Relaxed structures from a DFT study of the aqueous equilibrium [VO2(OH)2]⁻ + H3PO4 ⇌ [VO2(H2PO4)(OH)]⁻ + H2O; ligand, in any protonation state: phosphate

They can include metastable forms and fragments. Learned potentials proposed many of the starting structures.

A dissolved species (3 H, 7 O, 1 P and 1 V atoms, charge -1, singlet), relaxed in B3LYP-D4 in a continuum of water:
12
pbc="F F F"
V -0.153 -1.639 -0.161
O -0.596 0.11 -0.7
P -0.098 1.512 -0.279
O 1.161 1.72 -1.238
O -1.081 2.611 -0.356
O 0.47 1.39 1.202
O 0.902 -1.416 1.057
O 0.543 -2.442 -1.382
O -1.632 -2.527 0.365
H 1.551 2.611 -1.205
H 0.836 0.498 1.404
H -1.902 -2.428 1.294

A dissolved species (3 H, 7 O, 1 P and 1 V atoms, charge -1, singlet), relaxed in B3LYP-D4 in a continuum of water:
12
pbc="F F F"
V -0.223 -0.593 -0.857
O 0.061 -1.532 0.853
P -0.031 -0.267 1.774
O -0.318 0.77 0.647
O 1.424 0.019 2.384
O -0.97 -0.331 2.918
O 1.153 -0.881 -1.648
O -1.425 -1.457 -1.505
O -0.778 1.147 -1.857
H 2.132 0.079 1.718
H -0.284 1.944 -1.599
H -0.741 1.102 -2.828

A dissolved species (5 H, 8 O, 1 P and 1 V atoms, charge -1, singlet), relaxed in B3LYP-D4 in a continuum of water:
15
pbc="F F F"
V -0.251 -1.292 -0.186
O -0.42 3.056 -0.178
P -0.804 1.769 0.44
O 0.082 0.567 0.031
O -2.306 1.378 0.137
O -0.807 1.826 2.039
O 0.383 -2.187 1.004
O -0.042 -2.018 -1.839
O 2.328 -0.999 -0.763
O -1.874 -1.271 0.008
H 0.028 2.139 2.429
H 2.787 -0.829 0.074
H 2.461 -0.188 -1.277
H -2.424 0.391 0.082
H 0.86 -2.34 -2.002

A dissolved species (7 H, 9 O, 1 P and 1 V atoms, charge -1, singlet), relaxed in B3LYP-D4 in a continuum of water:
18
pbc="F F F"
V -1.254 -0.575 -0.402
O 0.058 -1.452 0.651
P 1.598 -1.414 0.912
O 2.35 -1.133 -0.374
O 1.67 -0.055 1.834
O 2.047 -2.589 1.721
O -1.544 -1.671 -1.55
O -2.53 -0.607 0.593
O -2.135 0.997 -1.511
O 0.483 0.26 -1.561
O -0.501 1.343 0.799
H 2.576 0.258 1.994
H -2.316 1.801 -0.995
H -1.621 1.286 -2.284
H 1.302 -0.233 -1.242
H 0.654 1.192 -1.353
H -1.147 1.534 1.496
H 0.31 1.056 1.274

A dissolved species (3 H, 7 O, 1 P and 1 V atoms, charge -1, singlet), relaxed in B3LYP-D4 in a continuum of water:
12
pbc="F F F"
V 1.05 1.183 0.387
O 0.836 -0.629 -0.056
P -0.251 -1.446 -0.804
O -1.268 -1.985 0.298
O -1.056 -0.412 -1.702
O 0.23 -2.595 -1.593
O -0.024 1.939 -0.577
O 2.561 1.664 0.068
O 0.696 1.451 2.135
H -1.62 -1.309 0.905
H -0.92 0.531 -1.44
H -0.233 1.606 2.379

A dissolved species (5 H, 8 O, 1 P and 1 V atoms, charge -1, singlet), relaxed in B3LYP-D4 in a continuum of water:
15
pbc="F F F"
V 0.967 -0.292 -0.15
O -0.007 -0.342 1.551
P -1.541 -0.226 1.688
O -2.158 -1.397 0.786
O -1.937 1.143 0.986
O -2.108 -0.312 3.051
O 2.424 -0.701 0.427
O 0.182 -1.536 -0.853
O 0.221 1.409 -0.467
O 2.009 0.237 -2.005
H -1.578 -1.614 0.021
H -1.203 1.431 0.355
H 0.777 2.187 -0.303
H 1.407 0.501 -2.72
H 2.546 -0.487 -2.367

A dissolved species (3 H, 7 O, 1 P and 1 V atoms, charge -1, singlet), relaxed in B3LYP-D4 in a continuum of water:
12
pbc="F F F"
V -0.149 -0.62 -0.728
O -1.142 1.869 2.119
P -0.143 1.176 1.273
O -0.274 1.33 -0.277
O 1.299 1.724 1.718
O -0.12 -0.381 1.295
O -0.902 -2.224 -0.389
O -1.029 -0.261 -2.243
O 1.365 -0.868 -1.079
H 2.042 1.343 1.219
H -0.418 -2.855 0.17
H -0.53 -0.233 -3.078

A dissolved species (3 H, 7 O, 1 P and 1 V atoms, charge -1, singlet), relaxed in B3LYP-D4 in a continuum of water:
12
pbc="F F F"
V 0.863 0.933 1.074
O 0.812 -0.196 -0.432
P -0.338 -0.856 -1.228
O -1.598 -0.946 -0.262
O -0.674 0.262 -2.316
O -0.056 -2.181 -1.815
O -0.703 1.14 1.464
O 1.553 2.346 0.694
O 1.798 0.154 2.405
H -1.636 -0.214 0.396
H -1.328 -0.009 -2.984
H 1.306 -0.432 3.005

A dissolved species with 12 outer waters (27 H, 19 O, 1 P and 1 V atoms, charge -1, singlet), relaxed in B3LYP-D4 in a continuum of water:
48
pbc="F F F"
V -0.911 -1.809 -0.381
O -0.586 0.009 -0.51
P 0.267 1.262 -0.231
O 0.825 1.646 -1.65
O -0.513 2.369 0.41
O 1.475 0.88 0.692
O 0.19 -2.485 0.616
O -0.802 -2.481 -1.864
O -2.561 -2.008 0.26
H 1.333 2.54 -1.719
H 2.014 0.012 0.441
H -2.667 -1.745 1.233
O 2.964 -1.853 -2.418
H 2.273 -1.309 -2.863
H 2.543 -2.743 -2.377
O 2.003 3.909 -1.787
H 2.96 3.843 -1.643
H 1.639 4.354 -0.975
O -1.773 1.459 2.766
H -0.918 1.22 3.182
H -1.489 1.822 1.9
O 1.389 -4.165 -2.276
H 0.576 -3.633 -2.118
H 1.525 -4.656 -1.452
O 0.791 4.807 0.466
H 0.141 5.507 0.299
H 0.263 3.977 0.532
O -2.292 3.792 -1.197
H -1.751 4.077 -1.949
H -1.673 3.274 -0.637
O -2.661 -1.19 2.768
H -2.462 -0.224 2.704
H -1.806 -1.567 3.091
O -0.087 -2.048 3.372
H 0.071 -2.262 2.427
H 0.307 -1.153 3.479
O 2.678 -1.271 0.208
H 1.931 -1.872 0.418
H 2.838 -1.423 -0.765
O 0.754 -0.529 -3.504
H 0.136 -1.145 -3.065
H 0.736 0.272 -2.944
O -4.669 -3.059 -1.173
H -4.578 -4.02 -1.096
H -3.917 -2.697 -0.65
O 0.834 0.591 3.428
H 1.17 0.751 2.521
H 1.491 0.975 4.028

A dissolved species with 12 outer waters (27 H, 19 O, 1 P and 1 V atoms, charge -1, singlet), relaxed in B3LYP-D4 in a continuum of water:
48
pbc="F F F"
V -0.402 -0.539 1.241
O -0.439 0.899 0.076
P -0.548 2.441 0.313
O 0.146 3.165 -0.865
O -1.953 2.902 0.497
O 0.351 2.744 1.598
O 0.357 0.043 2.562
O 0.4 -1.808 0.579
O -2.088 -0.987 1.579
H 1.138 2.858 -1.111
H 0.393 1.988 2.228
H -2.672 -0.218 1.887
O -3.601 1.129 2.016
H -4.266 0.909 1.317
H -3.031 1.801 1.583
O -3.527 -1.721 -0.682
H -3.907 -2.604 -0.564
H -2.975 -1.572 0.12
O 0.288 -1.468 -2.28
H 0.332 -2.322 -2.735
H 0.255 -1.694 -1.327
O 2.644 -0.108 -2.203
H 3.173 -0.26 -3
H 1.786 -0.585 -2.351
O -0.963 -4.199 -0.053
H -0.325 -4.904 0.131
H -0.489 -3.374 0.183
O 3.206 0.142 2.272
H 2.251 0.099 2.486
H 3.294 -0.471 1.504
O -5.185 0.48 -0.159
H -4.686 -0.333 -0.403
H -4.777 1.193 -0.705
O 3.126 -1.596 0.098
H 3.098 -1.054 -0.724
H 2.176 -1.763 0.292
O -3.809 2.486 -1.498
H -4.281 3.319 -1.647
H -3.136 2.692 -0.806
O 3.27 2.667 1.197
H 2.368 2.957 1.422
H 3.315 1.754 1.583
O 2.482 2.49 -1.396
H 2.899 2.499 -0.494
H 2.525 1.551 -1.707
O 4.257 -4.039 -0.528
H 3.841 -3.169 -0.317
H 3.689 -4.42 -1.214

A dissolved species with 12 outer waters (27 H, 19 O, 1 P and 1 V atoms, charge -1, singlet), relaxed in B3LYP-D4 in a continuum of water:
48
pbc="F F F"
V -0.38 -0.947 -0.511
O 0.162 -1.856 1.175
P 0.179 -0.575 2.083
O -0.15 0.443 0.946
O 1.613 -0.335 2.661
O -0.796 -0.579 3.217
O 0.82 -1.395 -1.514
O -1.717 -1.784 -0.845
O -0.948 0.728 -1.483
H 2.405 -0.454 2.007
H -0.215 1.44 -1.521
H -1.257 0.582 -2.421
O 0.041 -0.801 5.826
H 0.974 -0.54 5.824
H -0.237 -0.72 4.883
O -1.756 0.361 -4.004
H -1.081 0.64 -4.644
H -2.547 0.877 -4.23
O 2.564 -3.296 0.802
H 2.542 -3.533 -0.152
H 1.685 -2.894 0.967
O 2.897 0.448 -1.325
H 2.233 -0.252 -1.521
H 3.561 0.384 -2.029
O 2.274 -3.706 -1.961
H 1.734 -2.885 -1.964
H 3.07 -3.483 -2.467
O -2.214 4.126 0.919
H -2.364 4.76 0.202
H -2.605 3.272 0.594
O 0.967 2.471 -1.532
H 1.744 1.87 -1.466
H 0.856 2.851 -0.624
O 3.577 -0.763 1.089
H 3.362 -1.713 0.907
H 3.421 -0.297 0.234
O -3.313 0.156 2.378
H -3.728 0.657 3.095
H -2.424 -0.1 2.724
O -3.155 1.708 0.084
H -3.18 1.142 0.893
H -2.415 1.356 -0.45
O 0.388 3.153 1.059
H 0.185 2.194 1.131
H -0.5 3.58 1.023
O -2.183 -2.424 -3.579
H -2.039 -2.369 -2.613
H -2.051 -1.499 -3.866

A dissolved species with 12 outer waters (27 H, 19 O, 1 P and 1 V atoms, charge -1, singlet), relaxed in B3LYP-D4 in a continuum of water:
48
pbc="F F F"
V -0.335 -1.081 -0.113
O -0.123 -2.051 1.589
P 0.012 -0.793 2.529
O -0.167 0.267 1.397
O 1.48 -0.699 3.084
O -0.946 -0.754 3.667
O 0.822 -1.823 -0.974
O -1.795 -1.557 -0.645
O -0.281 0.664 -1.099
H 2.194 -0.467 2.378
H 0.614 1.09 -0.907
H -0.334 0.556 -2.095
O 1.568 4.093 0.065
H 0.741 3.757 0.506
H 1.259 4.674 -0.646
O 3.369 -2.467 -0.066
H 3.968 -2.481 -0.828
H 2.476 -2.317 -0.448
O -3.812 0.377 -0.236
H -4.492 0.204 -0.905
H -3.136 -0.321 -0.378
O 2.135 1.545 -0.622
H 2.088 2.529 -0.514
H 2.508 1.332 -1.498
O 3.251 -0.106 1.327
H 2.867 0.522 0.669
H 3.401 -0.94 0.818
O 2.384 -0.184 -2.927
H 2.097 -0.797 -2.226
H 1.54 0.035 -3.37
O -1.829 -2.014 -3.408
H -2.741 -1.979 -3.734
H -1.905 -1.943 -2.431
O -0.34 0.234 -3.707
H -0.772 0.897 -4.265
H -0.918 -0.574 -3.733
O -0.602 3.006 1.304
H -0.398 2.049 1.395
H -1.385 3.019 0.703
O -0.052 -0.981 6.259
H -0.351 -0.899 5.323
H 0.912 -0.907 6.21
O -2.803 2.938 -0.392
H -3.15 2.012 -0.377
H -2.501 3.073 -1.303
O -2.23 -3.873 1.807
H -1.492 -3.227 1.756
H -2.798 -3.637 1.059
